Relaxed structures from a DFT study of these cases:
- a 2-atom Sn cluster on graphene
- a single Sn adatom on graphene
- a 3-atom Sn cluster on graphene
- a 4-atom Sn cluster on graphene
- a 5-atom Sn cluster on graphene
- a 6-atom Sn cluster on graphene

They can include metastable forms and reference structures, such as a clean host or a free molecule. Learned potentials proposed many of the starting structures, and made any amorphous part.

A slab (C50Sn4), relaxed in r2SCAN+rVV10:
54
Lattice="12.2745 0 0 6.1372 10.63 0 0 0 18.5" pbc="T T F"
C 0 -0.001 1.993
C 2.456 -0.001 2.002
C 4.911 0 2.013
C 7.365 0 2.014
C 9.819 0 2.001
C 1.228 0.707 1.989
C 3.683 0.708 2.004
C 6.138 0.709 2.014
C 8.592 0.709 2.003
C 11.047 0.708 1.985
C 1.228 2.126 1.974
C 3.683 2.126 2.001
C 6.137 2.126 2.011
C 8.592 2.126 1.994
C 11.048 2.126 1.964
C 2.456 2.835 1.988
C 4.91 2.835 2.009
C 7.364 2.835 2.004
C 9.82 2.834 1.977
C 12.274 2.834 1.952
C 2.455 4.252 1.99
C 4.91 4.252 2.011
C 7.364 4.253 2.001
C 9.819 4.252 1.981
C 12.275 4.251 1.962
C 3.682 4.961 2.007
C 6.136 4.961 2.011
C 8.59 4.962 1.993
C 11.047 4.961 1.974
C 13.502 4.961 1.983
C 3.682 6.378 2.014
C 6.137 6.379 2.015
C 8.591 6.379 2
C 11.047 6.378 1.993
C 13.502 6.378 1.999
C 4.909 7.087 2.018
C 7.364 7.087 2.011
C 9.819 7.086 2.003
C 12.275 7.087 2.002
C 14.729 7.087 2.012
C 4.91 8.504 2.016
C 7.365 8.504 2.012
C 9.82 8.504 2.011
C 12.275 8.504 2.014
C 14.729 8.504 2.016
C 6.137 9.212 2.009
C 8.592 9.212 2.01
C 11.047 9.212 2.014
C 13.502 9.213 2.016
C 15.957 9.213 2.013
Sn 1.455 1.867 5.529
Sn 9.644 4.394 5.457
Sn 10.91 1.873 5.59
Sn 12.471 4.397 5.564

A slab (C50Sn4), relaxed in r2SCAN+rVV10:
54
Lattice="12.2745 0 0 6.1372 10.63 0 0 0 18.5" pbc="T T F"
C 0 0 2.008
C 2.455 0.001 2
C 4.91 -0.001 1.993
C 7.365 -0.001 2.001
C 9.82 0 2.01
C 1.227 0.709 2.008
C 3.683 0.709 2.003
C 6.137 0.708 2.002
C 8.592 0.708 2.009
C 11.047 0.709 2.012
C 1.228 2.126 2.012
C 3.683 2.126 2.011
C 6.138 2.126 2.01
C 8.592 2.125 2.011
C 11.047 2.127 2.012
C 2.455 2.835 2.012
C 4.91 2.835 2.012
C 7.365 2.834 2.01
C 9.819 2.835 2.01
C 12.275 2.835 2.01
C 2.455 4.253 2.01
C 4.91 4.252 2.011
C 7.365 4.252 2.006
C 9.82 4.252 2.001
C 12.275 4.252 2.002
C 3.683 4.961 2.01
C 6.138 4.961 2.006
C 8.592 4.961 1.997
C 11.047 4.961 1.993
C 13.502 4.961 2.002
C 3.683 6.378 2.007
C 6.137 6.378 2.001
C 8.592 6.378 1.984
C 11.047 6.378 1.976
C 13.501 6.378 1.991
C 4.91 7.087 2.005
C 7.364 7.087 1.988
C 9.819 7.087 1.973
C 12.274 7.086 1.975
C 14.729 7.086 2
C 4.909 8.504 2.006
C 7.364 8.504 1.99
C 9.819 8.504 1.974
C 12.274 8.504 1.974
C 14.729 8.504 2
C 6.137 9.213 2.002
C 8.591 9.213 1.987
C 11.047 9.212 1.975
C 13.502 9.212 1.99
C 15.956 9.213 2.007
Sn 9.008 7.79 5.592
Sn 11.83 7.941 5.659
Sn 10.196 8.13 8.134
Sn 13.01 8.283 8.203

A slab (C50Sn4), relaxed in PBEsol:
54
Lattice="12.294 0 0 6.147 10.6469 0 0 0 18.5294" pbc="T T F"
C 0.001 0.001 1.998
C 2.459 0 2.008
C 4.917 0 2.008
C 7.375 0 1.998
C 9.835 0 1.996
C 1.23 0.71 2.005
C 3.688 0.71 2.01
C 6.146 0.71 2.005
C 8.604 0.71 2.001
C 11.066 0.711 2.001
C 1.229 2.129 2.008
C 3.688 2.129 2.01
C 6.147 2.129 2.007
C 8.605 2.131 2.004
C 11.065 2.131 2.005
C 2.459 2.839 2.01
C 4.918 2.839 2.008
C 7.376 2.84 2.006
C 9.835 2.84 2.005
C 12.294 2.84 2.008
C 2.458 4.258 2.007
C 4.918 4.258 2.005
C 7.376 4.259 2.006
C 9.835 4.259 2.008
C 12.294 4.259 2.008
C 3.688 4.967 2.007
C 6.147 4.968 2.004
C 8.606 4.969 2.007
C 11.065 4.969 2.008
C 13.523 4.968 2.006
C 3.688 6.388 2.002
C 6.148 6.388 2
C 8.606 6.388 2.006
C 11.065 6.388 2.008
C 13.523 6.388 2.002
C 4.918 7.098 1.995
C 7.377 7.098 2.001
C 9.835 7.098 2.007
C 12.294 7.098 2.004
C 14.752 7.098 1.997
C 4.917 8.518 1.985
C 7.377 8.517 2.001
C 9.835 8.518 2.008
C 12.293 8.518 2.003
C 14.753 8.518 1.99
C 6.148 9.228 1.996
C 8.606 9.227 2.006
C 11.064 9.227 2.007
C 13.523 9.228 1.998
C 15.983 9.227 1.979
Sn 9.885 0.373 5.439
Sn 3.906 6.226 5.508
Sn 14.632 8.57 5.576
Sn 5.304 8.674 5.574

A slab (C50Sn4), relaxed in rev-vdW-DF2:
54
Lattice="12.3195 0 0 6.1598 10.669 0 0 0 18.5679" pbc="T T F"
C 0.001 0 1.992
C 2.464 0 2.02
C 4.928 0 2.023
C 7.391 0 2
C 9.856 -0.001 1.982
C 1.232 0.711 2.012
C 3.696 0.711 2.026
C 6.16 0.711 2.017
C 8.623 0.712 1.997
C 11.089 0.712 1.993
C 1.232 2.134 2.018
C 3.696 2.134 2.024
C 6.16 2.134 2.021
C 8.623 2.135 2.009
C 11.088 2.135 2.007
C 2.464 2.845 2.02
C 4.928 2.845 2.02
C 7.391 2.845 2.018
C 9.855 2.846 2.011
C 12.32 2.845 2.015
C 2.463 4.267 2.01
C 4.928 4.267 2.01
C 7.391 4.268 2.02
C 9.856 4.268 2.021
C 12.319 4.268 2.018
C 3.696 4.977 2.002
C 6.159 4.979 2.012
C 8.623 4.979 2.022
C 11.088 4.979 2.021
C 13.552 4.979 2.011
C 3.696 6.401 1.988
C 6.16 6.402 1.999
C 8.624 6.402 2.02
C 11.088 6.402 2.021
C 13.551 6.401 2.002
C 4.929 7.113 1.981
C 7.392 7.113 2.006
C 9.856 7.113 2.023
C 12.32 7.113 2.011
C 14.783 7.113 1.984
C 4.927 8.536 1.968
C 7.392 8.535 2.003
C 9.856 8.535 2.022
C 12.319 8.535 2.01
C 14.784 8.535 1.976
C 6.16 9.247 1.987
C 8.624 9.246 2.017
C 11.088 9.246 2.021
C 13.551 9.247 1.995
C 16.016 9.246 1.961
Sn 9.925 0.413 5.457
Sn 3.982 6.238 5.502
Sn 14.687 8.592 5.566
Sn 5.376 8.725 5.561

A slab (C50Sn4), relaxed in PBEsol:
54
Lattice="12.294 0 0 6.147 10.6469 0 0 0 18.5294" pbc="T T F"
C 0 0 2.009
C 4.918 0.001 1.998
C 7.377 0.002 2.002
C 9.835 -0.001 2.009
C 1.23 0.709 2.009
C 3.688 0.71 2.004
C 6.147 0.711 2.003
C 8.607 0.711 2.008
C 11.065 0.709 2.011
C 1.228 2.129 2.011
C 3.688 2.129 2.01
C 6.147 2.13 2.009
C 8.605 2.131 2.009
C 11.065 2.128 2.01
C 2.458 2.839 2.011
C 4.917 2.839 2.01
C 7.376 2.84 2.009
C 9.836 2.838 2.009
C 12.293 2.84 2.009
C 2.458 4.258 2.009
C 4.917 4.259 2.01
C 7.376 4.26 2.006
C 9.835 4.258 2.002
C 12.294 4.259 2.003
C 3.687 4.968 2.009
C 6.146 4.969 2.007
C 8.606 4.968 2.001
C 11.064 4.968 1.997
C 13.523 4.969 2.002
C 3.687 6.388 2.007
C 6.147 6.389 2.004
C 8.606 6.388 1.997
C 11.066 6.388 1.989
C 13.524 6.388 1.996
C 4.917 7.097 2.006
C 7.376 7.098 1.999
C 9.837 7.097 1.99
C 12.295 7.099 1.988
C 14.753 7.099 2.002
C 4.918 8.517 2.007
C 7.376 8.517 2.001
C 9.837 8.517 1.991
C 12.295 8.518 1.988
C 14.752 8.519 2.001
C 6.147 9.227 2.006
C 8.607 9.226 1.999
C 11.066 9.228 1.989
C 13.524 9.229 1.996
C 15.983 9.227 2.007
C 8.606 10.646 2.004
Sn 9.077 7.81 5.685
Sn 11.898 7.952 5.776
Sn 10.246 8.156 8.238
Sn 13.062 8.303 8.326

A slab (C50Sn4), relaxed in rev-vdW-DF2:
54
Lattice="12.3195 0 0 6.1598 10.669 0 0 0 18.5679" pbc="T T F"
C -0.001 0 2.017
C 2.464 0.002 2.006
C 4.928 -0.001 1.999
C 9.856 0.001 2.019
C 1.231 0.712 2.016
C 3.697 0.712 2.009
C 6.16 0.711 2.009
C 8.623 0.71 2.017
C 11.088 0.712 2.021
C 1.233 2.134 2.02
C 3.696 2.134 2.019
C 6.16 2.133 2.018
C 8.624 2.133 2.019
C 11.087 2.135 2.02
C 2.465 2.846 2.021
C 4.929 2.845 2.02
C 7.392 2.844 2.019
C 9.855 2.846 2.018
C 12.32 2.845 2.019
C 2.464 4.269 2.018
C 4.928 4.268 2.02
C 7.392 4.267 2.014
C 9.856 4.268 2.007
C 12.32 4.268 2.01
C 3.696 4.98 2.019
C 6.16 4.979 2.015
C 8.623 4.979 2.003
C 11.088 4.979 1.999
C 13.552 4.979 2.009
C 3.696 6.402 2.015
C 6.16 6.401 2.009
C 8.623 6.401 1.99
C 11.086 6.402 1.98
C 13.551 6.401 1.997
C 4.929 7.114 2.014
C 7.391 7.113 1.995
C 9.855 7.113 1.978
C 12.319 7.112 1.98
C 14.783 7.112 2.007
C 7.391 8.535 1.997
C 9.855 8.536 1.978
C 12.319 8.535 1.98
C 14.784 8.534 2.007
C 17.247 8.536 2.015
C 6.16 9.247 2.01
C 8.623 9.248 1.993
C 11.087 9.246 1.98
C 13.551 9.245 1.996
C 16.015 9.247 2.015
C 13.551 10.667 2.008
Sn 9.124 7.822 5.616
Sn 11.983 7.957 5.677
Sn 10.332 8.21 8.182
Sn 13.186 8.346 8.242

A slab (C50Sn5, net moment 2 μB), relaxed in r2SCAN+rVV10:
55
Lattice="12.2745 0 0 6.1372 10.63 0 0 0 18.5" pbc="T T F"
C 12.274 8.504 1.95
C 0 0 2.02
C 2.455 0 2.016
C 4.91 0 1.991
C 7.364 0.001 1.978
C 9.819 0 2.001
C 1.227 0.709 2.019
C 3.682 0.709 2.009
C 6.137 0.709 1.989
C 8.592 0.709 1.994
C 11.047 0.709 2.013
C 1.227 2.126 2.008
C 3.682 2.126 2.012
C 6.137 2.126 2.009
C 8.592 2.126 2.008
C 11.047 2.126 2.009
C 2.455 2.834 2.005
C 4.91 2.835 2.015
C 7.365 2.835 2.015
C 9.82 2.835 2.01
C 12.274 2.835 2
C 2.455 4.252 1.991
C 4.91 4.252 2.018
C 7.365 4.252 2.024
C 9.819 4.252 2.006
C 12.274 4.252 1.982
C 3.683 4.96 2.002
C 6.137 4.961 2.025
C 8.592 4.961 2.017
C 11.046 4.961 1.986
C 13.502 4.962 1.971
C 3.682 6.378 1.998
C 6.137 6.378 2.026
C 8.592 6.378 2.016
C 11.047 6.378 1.976
C 13.502 6.378 1.952
C 4.91 7.087 2.016
C 7.365 7.087 2.026
C 9.819 7.086 1.996
C 12.275 7.087 1.952
C 14.729 7.086 1.969
C 4.91 8.504 2.014
C 7.365 8.504 2.025
C 9.82 8.504 1.996
C 14.73 8.503 1.972
C 6.137 9.213 2.024
C 8.592 9.213 2.016
C 11.047 9.212 1.975
C 13.501 9.213 1.961
C 15.957 9.213 1.996
Sn 13.762 9.398 5.397
Sn 13.529 4.513 5.515
Sn 12.09 6.948 5.668
Sn 10.933 9.522 5.854
Sn 15.038 6.88 6.033

A slab (C50Sn5, net moment 2 μB), relaxed in r2SCAN+rVV10:
55
Lattice="12.2745 0 0 6.1372 10.63 0 0 0 18.5" pbc="T T F"
C 0.001 0 1.973
C 2.455 0 2.004
C 4.91 0 2.015
C 7.364 0 1.992
C 9.819 -0.001 1.965
C 1.228 0.709 2.001
C 3.682 0.709 2.018
C 6.137 0.709 2.01
C 8.591 0.709 1.982
C 11.048 0.709 1.976
C 1.228 2.126 2.017
C 3.682 2.126 2.025
C 6.137 2.126 2.016
C 8.592 2.126 1.997
C 11.047 2.126 1.999
C 2.455 2.835 2.026
C 4.91 2.835 2.023
C 7.365 2.835 2.009
C 9.819 2.834 2.004
C 12.275 2.835 2.015
C 2.455 4.252 2.024
C 4.91 4.252 2.016
C 7.365 4.252 2.009
C 9.82 4.252 2.013
C 12.274 4.252 2.023
C 3.682 4.961 2.014
C 6.137 4.961 2.004
C 8.592 4.96 2.006
C 11.047 4.96 2.019
C 13.502 4.961 2.023
C 3.682 6.378 1.994
C 6.137 6.378 1.983
C 8.592 6.378 1.996
C 11.047 6.378 2.016
C 13.502 6.378 2.014
C 4.91 7.086 1.975
C 7.364 7.086 1.98
C 9.819 7.086 2.005
C 12.275 7.087 2.014
C 14.729 7.087 1.994
C 4.91 8.505 1.954
C 7.364 8.505 1.971
C 9.82 8.504 2.004
C 12.275 8.504 2.007
C 14.73 8.504 1.976
C 6.137 9.213 1.955
C 8.592 9.213 1.991
C 11.047 9.213 2.011
C 13.502 9.213 1.992
C 15.957 9.212 1.953
Sn 9.876 0.288 5.426
Sn 7.73 8.129 5.523
Sn 4.9 8.172 5.659
Sn 14.392 8.61 5.916
Sn 6.508 10.623 6.145

A slab (C50Sn5), relaxed in r2SCAN+rVV10:
55
Lattice="12.2745 0 0 6.1372 10.63 0 0 0 18.5" pbc="T T F"
C 0 0 2.009
C 2.455 0 2.008
C 4.91 0 2.012
C 7.365 0 2.016
C 9.819 0 2.014
C 1.227 0.709 1.998
C 3.682 0.708 2.001
C 6.137 0.709 2.011
C 8.592 0.709 2.011
C 11.047 0.709 2.003
C 1.228 2.125 1.975
C 3.683 2.126 1.982
C 6.137 2.126 2.001
C 8.592 2.126 2.002
C 11.047 2.126 1.984
C 2.455 2.835 1.967
C 4.91 2.835 1.987
C 7.365 2.835 2.002
C 9.819 2.835 1.989
C 12.275 2.834 1.969
C 2.454 4.253 1.962
C 4.91 4.252 1.988
C 7.365 4.252 2.003
C 9.819 4.252 1.987
C 12.275 4.253 1.962
C 3.682 4.961 1.979
C 6.137 4.961 2.002
C 8.592 4.961 2.001
C 11.047 4.961 1.979
C 13.502 4.961 1.964
C 3.682 6.378 1.998
C 6.137 6.378 2.011
C 8.592 6.378 2.01
C 11.047 6.378 1.997
C 13.502 6.378 1.989
C 4.91 7.087 2.012
C 7.365 7.087 2.016
C 9.819 7.087 2.011
C 12.274 7.086 2.003
C 14.729 7.086 2.003
C 4.91 8.504 2.019
C 7.365 8.504 2.02
C 9.82 8.504 2.018
C 12.274 8.504 2.016
C 14.729 8.504 2.017
C 6.137 9.213 2.019
C 8.592 9.213 2.018
C 11.047 9.213 2.018
C 13.502 9.213 2.018
C 15.957 9.213 2.019
Sn 3.105 3.426 5.425
Sn 11.622 3.563 5.423
Sn 13.572 5.464 6.106
Sn 1.17 1.952 6.824
Sn 13.523 4.139 8.582

A slab (C50Sn5), relaxed in r2SCAN+rVV10:
55
Lattice="12.2745 0 0 6.1372 10.63 0 0 0 18.5" pbc="T T F"
C 0 0 2.012
C 2.454 0 1.979
C 4.91 -0.001 1.966
C 7.365 0 1.999
C 9.82 0 2.02
C 1.227 0.709 2.001
C 3.682 0.708 1.972
C 6.138 0.709 1.982
C 8.592 0.709 2.013
C 11.047 0.709 2.02
C 1.228 2.126 2.008
C 3.682 2.127 1.985
C 6.137 2.126 1.991
C 8.592 2.126 2.011
C 11.047 2.126 2.018
C 2.455 2.835 2.001
C 4.91 2.835 1.992
C 7.365 2.835 2.003
C 9.82 2.834 2.014
C 12.275 2.835 2.015
C 2.455 4.252 2.011
C 4.91 4.252 2.005
C 7.365 4.252 2.003
C 9.82 4.252 2.004
C 12.275 4.252 2.012
C 3.682 4.961 2.012
C 6.137 4.961 2.005
C 8.592 4.96 1.997
C 11.047 4.96 2.002
C 13.502 4.961 2.013
C 3.682 6.378 2.019
C 6.137 6.378 2.006
C 8.592 6.378 1.982
C 11.047 6.378 1.986
C 13.502 6.378 2.011
C 4.91 7.087 2.016
C 7.365 7.086 1.992
C 9.82 7.086 1.969
C 12.274 7.087 1.995
C 14.729 7.087 2.018
C 4.91 8.504 2.018
C 7.365 8.504 1.991
C 9.82 8.504 1.961
C 12.274 8.504 1.986
C 14.729 8.504 2.017
C 6.137 9.213 2.009
C 8.592 9.213 1.973
C 11.048 9.212 1.963
C 13.502 9.213 2.002
C 15.957 9.213 2.021
Sn 4.542 0.889 5.429
Sn 9.495 7.936 5.42
Sn 11.927 9.116 6.181
Sn 8.57 10.226 6.755
Sn 10.572 9.552 8.607

A slab (C50Sn5, net moment 2 μB), relaxed in PBEsol:
55
Lattice="12.294 0 0 6.147 10.6469 0 0 0 18.5294" pbc="T T F"
C 0.001 0.001 2.008
C 2.459 -0.001 2.009
C 4.917 0 2.004
C 7.376 0.001 1.998
C 9.835 0 2.003
C 1.23 0.71 2.01
C 3.688 0.71 2.008
C 6.147 0.71 2
C 8.606 0.71 2
C 11.065 0.709 2.006
C 3.687 2.13 2.009
C 6.147 2.129 2.005
C 8.606 2.129 2.003
C 11.065 2.129 2.005
C 13.522 2.13 2.009
C 2.458 2.84 2.009
C 4.918 2.839 2.008
C 7.377 2.838 2.005
C 9.836 2.839 2.004
C 12.293 2.84 2.006
C 2.459 4.26 2.005
C 4.918 4.258 2.007
C 7.376 4.258 2.007
C 9.834 4.259 2.003
C 12.292 4.26 2.002
C 3.689 4.968 2.004
C 6.147 4.968 2.008
C 8.605 4.969 2.005
C 11.063 4.97 1.999
C 13.523 4.97 1.999
C 3.689 6.387 2.003
C 6.147 6.388 2.009
C 8.605 6.388 2.006
C 11.064 6.389 1.998
C 13.524 6.389 1.987
C 4.918 7.098 2.007
C 7.376 7.098 2.009
C 9.834 7.098 2.002
C 12.294 7.098 1.988
C 14.754 7.097 1.993
C 4.918 8.517 2.005
C 7.376 8.518 2.009
C 9.836 8.518 2.004
C 12.295 8.517 1.986
C 14.754 8.517 1.995
C 6.147 9.228 2.008
C 8.606 9.227 2.009
C 11.066 9.227 1.998
C 13.524 9.227 1.993
C 15.983 9.227 2.001
Sn 13.8 9.35 5.486
Sn 13.586 4.551 5.577
Sn 12.09 6.932 5.821
Sn 11.017 9.524 6.088
Sn 15.017 6.89 6.337

A slab (C50Sn5, net moment 2 μB), relaxed in rev-vdW-DF2:
55
Lattice="12.3195 0 0 6.1598 10.669 0 0 0 18.5679" pbc="T T F"
C 0.001 0 2.027
C 2.464 -0.001 2.023
C 4.928 0 1.999
C 7.391 0.002 1.986
C 9.855 0 2.007
C 1.233 0.712 2.025
C 3.696 0.711 2.016
C 6.159 0.711 1.997
C 8.624 0.712 2
C 11.088 0.711 2.019
C 3.695 2.134 2.019
C 6.16 2.134 2.017
C 8.624 2.134 2.016
C 11.088 2.133 2.015
C 13.551 2.134 2.014
C 2.463 2.845 2.011
C 4.927 2.845 2.023
C 7.392 2.845 2.024
C 9.856 2.845 2.018
C 12.319 2.846 2.007
C 2.464 4.268 1.998
C 4.928 4.267 2.025
C 7.392 4.267 2.033
C 9.855 4.267 2.015
C 12.318 4.269 1.991
C 3.696 4.978 2.008
C 6.16 4.978 2.034
C 8.623 4.979 2.026
C 11.086 4.979 1.994
C 13.551 4.98 1.979
C 3.696 6.401 2.004
C 6.16 6.401 2.034
C 8.623 6.401 2.025
C 11.087 6.402 1.985
C 13.552 6.403 1.959
C 4.928 7.112 2.023
C 7.391 7.113 2.034
C 9.855 7.113 2.004
C 12.32 7.113 1.961
C 14.784 7.112 1.975
C 4.928 8.535 2.02
C 7.391 8.536 2.033
C 9.856 8.535 2.004
C 12.32 8.535 1.957
C 14.785 8.534 1.978
C 6.159 9.247 2.03
C 8.624 9.246 2.023
C 11.089 9.246 1.983
C 13.551 9.246 1.968
C 16.016 9.247 2.001
Sn 13.83 9.427 5.425
Sn 13.588 4.495 5.521
Sn 12.12 6.952 5.675
Sn 10.971 9.565 5.87
Sn 15.101 6.882 6.096

A slab (C50Sn5), relaxed in PBEsol:
55
Lattice="12.294 0 0 6.147 10.6469 0 0 0 18.5294" pbc="T T F"
C 0 0 2.008
C 2.459 0 2.007
C 4.918 0 2.011
C 7.376 0 2.014
C 9.835 0 2.012
C 1.229 0.71 2.001
C 3.688 0.71 2.004
C 6.147 0.71 2.01
C 8.606 0.71 2.011
C 11.064 0.71 2.005
C 1.229 2.128 1.988
C 3.689 2.129 1.994
C 6.147 2.129 2.005
C 8.606 2.129 2.005
C 11.064 2.129 1.995
C 2.458 2.839 1.984
C 4.918 2.839 1.997
C 7.377 2.839 2.005
C 9.835 2.839 1.998
C 12.294 2.839 1.985
C 2.459 4.26 1.979
C 4.918 4.259 1.996
C 7.376 4.259 2.004
C 9.835 4.259 1.997
C 12.294 4.26 1.979
C 3.689 4.969 1.99
C 6.147 4.969 2.004
C 8.606 4.969 2.004
C 11.064 4.969 1.99
C 13.524 4.969 1.978
C 3.688 6.389 2
C 6.147 6.388 2.009
C 8.606 6.388 2.009
C 11.065 6.389 2
C 13.523 6.388 1.994
C 4.918 7.098 2.01
C 7.376 7.098 2.014
C 9.835 7.098 2.009
C 12.294 7.098 2.003
C 14.753 7.098 2.004
C 4.918 8.518 2.015
C 7.376 8.518 2.016
C 9.835 8.518 2.014
C 12.294 8.518 2.013
C 14.753 8.517 2.014
C 6.147 9.227 2.015
C 8.606 9.227 2.015
C 11.064 9.227 2.014
C 13.523 9.227 2.015
C 15.982 9.227 2.015
Sn 3.092 3.456 5.525
Sn 11.657 3.589 5.522
Sn 13.591 5.497 6.23
Sn 1.172 1.975 6.937
Sn 13.543 4.158 8.695

A slab (C50Sn5), relaxed in rev-vdW-DF2:
55
Lattice="12.3195 0 0 6.1598 10.669 0 0 0 18.5679" pbc="T T F"
C 0 0 2.016
C 2.464 0 2.015
C 4.928 0 2.021
C 7.392 0.001 2.026
C 9.855 0 2.022
C 1.232 0.711 2.004
C 3.696 0.711 2.008
C 6.16 0.711 2.02
C 8.624 0.712 2.021
C 11.088 0.711 2.01
C 1.232 2.133 1.98
C 3.696 2.133 1.989
C 6.159 2.134 2.01
C 8.624 2.135 2.011
C 11.088 2.133 1.991
C 2.464 2.845 1.973
C 4.927 2.845 1.994
C 7.391 2.845 2.011
C 9.856 2.845 1.996
C 12.32 2.845 1.974
C 4.928 4.268 1.994
C 7.392 4.268 2.011
C 9.856 4.268 1.994
C 12.32 4.268 1.967
C 14.782 4.269 1.967
C 3.696 4.979 1.984
C 6.16 4.979 2.009
C 8.624 4.979 2.009
C 11.088 4.979 1.984
C 13.551 4.981 1.968
C 3.696 6.401 2.004
C 6.16 6.401 2.019
C 8.624 6.401 2.018
C 11.087 6.401 2.003
C 13.552 6.402 1.994
C 4.928 7.112 2.019
C 7.392 7.112 2.025
C 9.855 7.113 2.018
C 12.319 7.112 2.009
C 14.784 7.113 2.01
C 4.928 8.535 2.027
C 7.392 8.535 2.029
C 9.856 8.535 2.026
C 12.32 8.535 2.024
C 14.783 8.536 2.025
C 6.16 9.246 2.027
C 8.624 9.246 2.027
C 11.088 9.246 2.026
C 13.552 9.247 2.027
C 16.016 9.246 2.027
Sn 3.131 3.493 5.443
Sn 11.645 3.622 5.441
Sn 13.615 5.548 6.128
Sn 1.175 1.993 6.845
Sn 13.569 4.2 8.626

A slab (C50Sn6), relaxed in r2SCAN+rVV10:
56
Lattice="12.2745 0 0 6.1372 10.63 0 0 0 18.5" pbc="T T F"
C 2.454 0 2.008
C 4.909 0 2.014
C 7.364 -0.001 1.995
C 9.818 -0.001 1.969
C 1.229 0.709 1.996
C 3.684 0.71 2.014
C 6.139 0.71 2.004
C 8.593 0.709 1.974
C 11.049 0.709 1.968
C 1.226 2.125 2.004
C 3.681 2.126 2.014
C 6.136 2.126 1.997
C 8.591 2.126 1.968
C 11.046 2.125 1.975
C 2.455 2.835 2.015
C 4.911 2.835 2.008
C 7.365 2.835 1.98
C 9.821 2.836 1.971
C 12.275 2.835 1.996
C 2.454 4.251 2.017
C 4.909 4.251 2.009
C 7.363 4.251 1.988
C 9.818 4.252 1.986
C 12.273 4.251 2.008
C 3.683 4.961 2.015
C 6.138 4.961 2.001
C 8.592 4.961 1.992
C 11.048 4.961 2.003
C 13.502 4.961 2.017
C 3.682 6.378 2.011
C 6.136 6.377 2.002
C 8.591 6.378 2.003
C 11.046 6.378 2.013
C 13.501 6.377 2.018
C 4.911 7.088 2.002
C 7.365 7.087 2.002
C 9.82 7.087 2.011
C 12.276 7.087 2.018
C 14.73 7.088 2.012
C 4.909 8.504 1.989
C 7.365 8.504 2
C 9.819 8.503 2.014
C 12.274 8.503 2.017
C 14.728 8.504 2.002
C 6.139 9.213 1.986
C 8.594 9.213 2.007
C 11.048 9.214 2.017
C 13.503 9.213 2.007
C 15.958 9.213 1.984
C 6.137 10.629 1.979
Sn 8.795 2.899 5.499
Sn 16.953 10.5 5.487
Sn 8.364 0.413 6.863
Sn 11.139 2.269 7.019
Sn 10.542 0.012 8.773
Sn 8.82 2.581 8.771

A slab (C50Sn6), relaxed in r2SCAN+rVV10:
56
Lattice="12.2745 0 0 6.1372 10.63 0 0 0 18.5" pbc="T T F"
C 9.82 -0.001 1.945
C 8.592 0.709 1.945
C 8.591 2.126 1.946
C 15.958 9.213 1.946
C 0.001 0 1.988
C 2.455 0 2.025
C 4.91 0 2.014
C 7.364 0.001 1.969
C 1.228 0.708 2.014
C 3.682 0.709 2.025
C 6.136 0.709 1.988
C 11.047 0.708 1.969
C 1.228 2.126 2.021
C 3.682 2.126 2.024
C 6.137 2.126 1.984
C 11.048 2.126 1.984
C 2.455 2.835 2.029
C 4.91 2.835 2.009
C 7.365 2.834 1.967
C 9.819 2.834 1.972
C 12.275 2.835 2.011
C 2.455 4.252 2.027
C 4.91 4.252 2.01
C 7.365 4.252 1.99
C 9.819 4.252 1.997
C 12.274 4.252 2.022
C 3.682 4.961 2.017
C 6.137 4.961 2.002
C 8.592 4.961 2
C 11.047 4.961 2.018
C 13.502 4.961 2.027
C 3.682 6.378 2
C 6.138 6.378 2.002
C 8.592 6.378 2.017
C 11.047 6.378 2.027
C 13.502 6.378 2.019
C 4.91 7.087 1.99
C 7.365 7.087 2.01
C 9.819 7.087 2.027
C 12.274 7.087 2.022
C 14.73 7.086 1.998
C 4.91 8.505 1.967
C 7.364 8.504 2.009
C 9.82 8.504 2.029
C 12.274 8.505 2.012
C 14.73 8.505 1.973
C 6.137 9.213 1.984
C 8.592 9.213 2.024
C 11.047 9.213 2.022
C 13.502 9.213 1.984
Sn 9.997 2.841 5.559
Sn 14.56 8.509 5.563
Sn 7.192 3.411 5.729
Sn 5.09 7.94 5.729
Sn 7.816 0.765 5.763
Sn 16.742 10.586 5.76

A slab (C50Sn6), relaxed in r2SCAN+rVV10:
56
Lattice="12.2745 0 0 6.1372 10.63 0 0 0 18.5" pbc="T T F"
C 11.047 9.212 1.942
C 0 0 2.016
C 2.454 0 1.987
C 4.91 -0.001 1.958
C 7.365 0 1.986
C 9.819 0 2.016
C 1.227 0.709 2.008
C 3.682 0.709 1.979
C 6.138 0.709 1.978
C 8.592 0.709 2.008
C 11.047 0.709 2.021
C 1.227 2.126 2.014
C 3.682 2.126 2
C 6.137 2.126 2
C 8.592 2.126 2.015
C 11.047 2.126 2.021
C 2.455 2.835 2.012
C 4.91 2.835 2.006
C 7.365 2.835 2.012
C 9.82 2.835 2.019
C 12.274 2.835 2.019
C 2.455 4.252 2.014
C 4.91 4.252 2.016
C 7.365 4.252 2.015
C 9.819 4.252 2.011
C 12.274 4.252 2.011
C 3.682 4.961 2.016
C 6.137 4.961 2.016
C 8.592 4.961 2.008
C 11.047 4.961 2.003
C 13.502 4.961 2.007
C 3.682 6.378 2.014
C 6.137 6.378 2.015
C 8.592 6.378 1.994
C 11.047 6.378 1.98
C 13.502 6.378 1.992
C 4.91 7.087 2.017
C 7.365 7.087 2.002
C 9.819 7.086 1.973
C 12.274 7.086 1.972
C 14.729 7.087 2.001
C 4.91 8.504 2.016
C 7.365 8.504 1.999
C 9.82 8.504 1.957
C 12.274 8.504 1.956
C 14.729 8.504 1.998
C 6.137 9.213 2.013
C 8.592 9.213 1.979
C 13.502 9.213 1.978
C 15.957 9.213 2.012
Sn 11.064 10.432 5.497
Sn 9.396 8.08 5.607
Sn 12.72 8.066 5.599
Sn 9.437 10.51 7.884
Sn 12.737 10.479 7.855
Sn 11.062 8.13 7.971
